Relaxed structures from a DFT study of interstitial H in amorphous In-Ga-Zn oxide (In:Ga:Zn = 1:3:2)

They can include metastable forms and reference structures, such as a clean host or a free molecule. Learned potentials proposed many of the starting structures, and made any amorphous part.

A periodic cell (Ga36HIn12O96Zn24, charge -1), relaxed in r2SCAN:
169
Lattice="12.777 0 0 0 12.777 0 0 0 12.777" pbc="T T T"
O 10.281 9.016 0.047
O 10.425 1.144 0.273
Ga 6.859 2.528 0.314
O 0.504 9.479 0.26
O 0.612 12.64 0.349
O 2.773 7.171 0.363
O 8.759 11.256 0.373
Ga 2.405 5.127 0.81
O 5.187 8.422 0.754
O 3.605 0.934 0.984
O 1.481 3.122 1.079
O 3.149 10.161 1.056
O 9.794 6.271 1.217
Zn 1.292 10.981 1.17
In 11.734 5.603 1.258
O 5.772 11.45 1.268
Ga 7.409 12.228 1.266
Zn 8.243 5.096 1.367
Zn 1.66 1.094 1.457
O 6.625 6.029 1.636
Ga 6.829 7.878 1.615
Ga 3.52 8.461 1.652
O 3.847 4.655 1.8
Zn 11.426 0.551 1.893
Zn 4.234 2.728 1.867
In 9.848 9.909 1.904
O 6.213 2.432 2.039
O 0.946 5.509 1.984
O 11.362 11.395 2.206
In 4.014 11.934 2.289
O 8.122 8.96 2.549
O 0.212 1.538 2.748
Ga 0.507 3.446 2.687
O 8.635 3.742 2.667
O 11.521 4.125 2.813
O 1.921 12.082 2.813
O 8.009 12.011 2.964
In 5.025 5.868 3.112
O 3.501 7.419 3.141
In 1.054 7.503 3.134
O 10.205 1.252 3.254
O 11.272 8.985 3.317
Ga 10.138 3.023 3.404
Ga 7.087 3.148 3.485
O 6.123 7.829 3.53
O 3.414 2.468 3.687
O 3.798 10.306 3.7
O 5.188 0.014 3.834
Ga 11.811 10.711 3.856
O 6.112 4.488 4.22
Ga 6.637 11.779 4.164
Zn 0.992 0.815 4.336
Zn 9.264 0.069 4.364
O 0.979 3.721 4.443
Zn 4.59 8.724 4.362
Ga 7.589 8.67 4.422
O 12.346 6.611 4.487
Ga 2.357 11.092 4.495
Ga 2.821 3.838 4.76
Ga 10.857 7.918 4.81
O 0.601 10.518 4.763
O 7.785 2.224 4.908
Zn 4.19 1.233 4.954
O 10.618 11.55 5.04
O 3.737 5.374 5.096
O 9.279 9.023 5.096
O 6.563 10.174 5.105
O 10.337 3.547 5.196
Ga 11.496 5.078 5.166
O 10.017 6.295 5.264
O 2.519 0.069 5.385
O 7.651 12.475 5.601
H 0.802 6.861 5.692
O 12.586 1.302 5.824
O 7.33 7.461 5.998
Zn 6.017 4.722 6.086
Ga 8.787 3.222 6.152
O 1.47 7.388 6.183
O 4.498 8.155 6.196
O 5.317 2.167 6.298
Zn 0.774 9.243 6.273
Ga 10.099 10.285 6.293
O 2.7 10.448 6.308
Ga 0.614 2.898 6.436
O 11.471 8.893 6.404
Ga 6.882 1.176 6.534
O 2.467 3.225 6.502
Ga 8.745 6.411 6.58
O 12.394 4.471 6.686
O 7.939 4.752 6.664
In 3.281 6.442 6.869
Ga 6.968 10.99 6.866
Ga 6.049 7.825 7.231
Ga 2.431 12.144 7.202
Ga 11.977 0.384 7.319
O 8.269 2.003 7.434
O 8.653 10.518 7.447
O 5.303 5.829 7.537
Ga 3.855 9.548 7.471
Zn 3.946 2.642 7.608
O 6.271 12.524 7.729
O 5.798 9.755 7.789
O 11.106 11.446 7.804
O 0.735 12.233 7.923
O 3.248 0.825 8.103
O 9.568 7.044 8.063
Zn 11.22 8.006 8.209
O 0.867 9.329 8.221
O 0.478 2.282 8.256
Zn 0.391 5.104 8.284
O 10.797 1.34 8.366
O 3.231 8.096 8.409
O 2.17 5.767 8.634
O 3.458 11.052 8.647
Ga 12.612 10.726 8.772
Zn 4.743 12.534 8.882
O 6.545 7.596 9.03
Ga 1.493 7.668 9.003
Zn 8.948 1.502 9.148
O 12.512 6.841 9.099
Zn 1.863 1.506 9.272
O 4.345 3.547 9.285
In 9.535 10.864 9.328
Ga 11.697 2.537 9.423
Ga 5.865 5.861 9.359
O 11.239 9.53 9.603
Zn 8.498 7.293 9.65
O 7.534 5.298 9.846
Zn 6.231 9.454 9.792
O 12.528 4.15 9.904
O 8.371 9.315 10.114
O 7.198 2.347 10.168
Zn 3.128 4.93 10.177
O 9.886 3.042 10.293
O 8.781 12.644 10.333
In 2.595 10.23 10.382
Ga 5.383 2.629 10.456
O 0.615 11.203 10.463
O 5.026 0.754 10.559
Ga 8.213 3.846 10.621
O 4.686 5.939 10.727
O 1.576 8.401 10.73
In 11.649 5.779 10.813
O 12.413 1.585 10.898
O 4.441 9.132 10.855
Zn 6.865 0.075 10.951
O 9.774 6.579 11.01
O 2.342 1.802 11.086
O 6.497 10.938 11.184
O 11.032 11.677 11.428
Ga 12.652 12.639 11.48
In 11.812 9.695 11.614
O 3.362 11.698 11.664
In 0.773 3.165 11.83
O 2.016 4.854 11.778
Zn 4.475 7.427 11.836
Ga 3.601 0.724 11.885
Zn 8.024 9.827 11.948
Ga 9.569 12.631 12.103
O 5.266 2.868 12.258
Zn 10.229 2.884 12.33
O 12.42 6.895 12.41
O 8.267 3.69 12.543
O 11.662 4.172 12.476
Ga 1.199 7.862 12.456
In 4.892 10.41 12.464
Ga 9.418 7.399 12.601
O 7.701 8.058 12.691
O 7.519 0.79 12.757

A periodic cell (Ga36HIn12O96Zn24, charge -1), relaxed in HSE06:
169
Lattice="12.777 0 0 0 12.777 0 0 0 12.777" pbc="T T T"
O 10.313 9.016 0.064
O 0.506 9.472 0.231
O 10.4 1.141 0.289
Ga 6.845 2.526 0.32
O 2.768 7.16 0.338
O 0.637 12.616 0.338
O 8.764 11.259 0.371
O 5.202 8.403 0.733
Ga 2.398 5.116 0.802
O 3.617 0.913 0.982
O 3.169 10.124 1.049
O 1.473 3.085 1.087
Zn 1.325 10.959 1.142
In 11.748 5.564 1.235
O 9.824 6.258 1.201
O 5.775 11.422 1.255
Ga 7.404 12.213 1.261
Zn 8.261 5.097 1.362
Zn 1.666 1.052 1.479
O 6.646 6.045 1.627
Ga 6.845 7.889 1.612
Ga 3.534 8.424 1.622
O 3.854 4.654 1.766
Zn 11.391 0.555 1.92
Zn 4.224 2.719 1.871
In 9.853 9.899 1.902
O 6.21 2.475 2.046
O 0.943 5.486 1.967
O 11.323 11.394 2.228
In 4.024 11.895 2.277
O 8.132 8.974 2.55
Ga 0.5 3.408 2.686
O 8.629 3.77 2.692
O 11.519 4.06 2.73
O 0.212 1.499 2.763
O 1.95 12.052 2.78
O 7.991 12.023 2.961
In 5.036 5.865 3.05
O 3.537 7.394 3.11
In 1.031 7.494 3.107
O 10.19 1.271 3.284
O 11.255 8.981 3.326
Ga 10.13 3.041 3.411
Ga 7.077 3.184 3.494
O 6.138 7.84 3.52
O 3.417 2.493 3.695
O 3.793 10.293 3.707
O 5.174 12.765 3.81
Ga 11.799 10.699 3.861
O 6.106 4.54 4.211
Ga 6.633 11.789 4.167
Zn 4.577 8.696 4.345
Zn 9.264 0.051 4.359
Zn 0.954 0.832 4.379
O 0.967 3.698 4.44
Ga 7.583 8.679 4.42
O 12.336 6.593 4.491
Ga 2.349 11.092 4.474
O 0.598 10.514 4.742
Ga 2.803 3.841 4.78
Ga 10.86 7.916 4.815
Zn 4.173 1.21 4.921
O 7.759 2.271 4.922
O 10.605 11.526 5.04
O 3.714 5.372 5.131
O 9.267 8.992 5.115
O 6.586 10.19 5.112
O 10.329 3.58 5.197
Ga 11.488 5.097 5.226
O 10.026 6.309 5.301
O 2.486 0.06 5.367
O 7.641 12.495 5.597
H 0.808 6.87 5.675
O 12.553 1.314 5.857
Zn 6.072 4.911 6.048
O 7.305 7.447 6.001
Ga 8.77 3.249 6.152
O 1.465 7.394 6.173
O 4.496 8.17 6.195
O 5.284 2.063 6.295
Zn 0.774 9.25 6.264
Ga 10.089 10.27 6.288
O 2.692 10.459 6.303
O 11.466 8.901 6.397
Ga 6.883 1.179 6.544
Ga 0.602 2.891 6.463
O 2.446 3.2 6.507
Ga 8.753 6.455 6.602
O 12.4 4.468 6.71
O 7.958 4.79 6.678
In 3.274 6.464 6.868
Ga 6.977 11 6.867
Ga 6.042 7.855 7.24
Ga 2.415 12.142 7.188
Ga 11.973 0.4 7.36
O 8.268 2.021 7.428
O 8.66 10.529 7.445
Ga 3.846 9.559 7.459
Zn 3.95 2.62 7.584
O 5.304 5.88 7.552
O 5.793 9.766 7.782
O 11.103 11.458 7.826
O 6.308 12.517 7.759
O 0.727 12.223 7.91
O 3.236 0.804 8.094
O 9.577 7.094 8.07
Zn 11.246 8.03 8.223
O 0.834 9.319 8.214
O 0.465 2.256 8.277
Zn 0.399 5.116 8.303
O 10.789 1.347 8.397
O 3.218 8.111 8.389
O 2.177 5.785 8.631
O 3.451 11.044 8.644
Ga 12.613 10.732 8.777
Zn 4.742 12.533 8.863
O 6.569 7.623 9.031
Ga 1.494 7.678 9.001
O 12.519 6.847 9.114
Zn 8.935 1.52 9.154
Zn 1.874 1.493 9.272
O 4.312 3.496 9.285
In 9.541 10.881 9.317
Ga 11.691 2.539 9.449
Ga 5.895 5.898 9.361
O 11.243 9.553 9.624
Zn 8.523 7.324 9.664
Zn 6.234 9.471 9.787
O 12.513 4.154 9.896
O 7.544 5.311 9.861
O 8.39 9.347 10.115
O 7.188 2.361 10.161
Zn 3.142 4.917 10.164
O 9.87 3.052 10.303
O 8.789 12.64 10.345
In 2.605 10.235 10.379
Ga 5.374 2.61 10.453
O 0.63 11.219 10.451
O 5.023 0.738 10.561
Ga 8.198 3.849 10.634
O 4.695 5.937 10.703
O 1.602 8.408 10.721
In 11.655 5.774 10.814
O 4.442 9.132 10.847
O 12.4 1.594 10.927
Zn 6.865 0.064 10.969
O 9.803 6.601 11.015
O 2.321 1.756 11.097
O 6.493 10.928 11.193
O 11.055 11.693 11.439
Ga 12.676 12.646 11.481
In 11.806 9.724 11.62
O 3.37 11.676 11.672
In 0.781 3.145 11.847
O 2.032 4.809 11.776
Zn 4.467 7.423 11.812
Ga 3.6 0.703 11.89
Zn 8.028 9.833 11.947
Ga 9.583 12.623 12.105
O 5.267 2.861 12.246
Zn 10.229 2.876 12.323
O 11.672 4.16 12.45
O 12.444 6.863 12.403
Ga 1.198 7.858 12.436
O 8.253 3.683 12.548
In 4.894 10.39 12.458
Ga 9.45 7.406 12.608
O 7.74 8.069 12.705
O 7.49 0.786 12.773
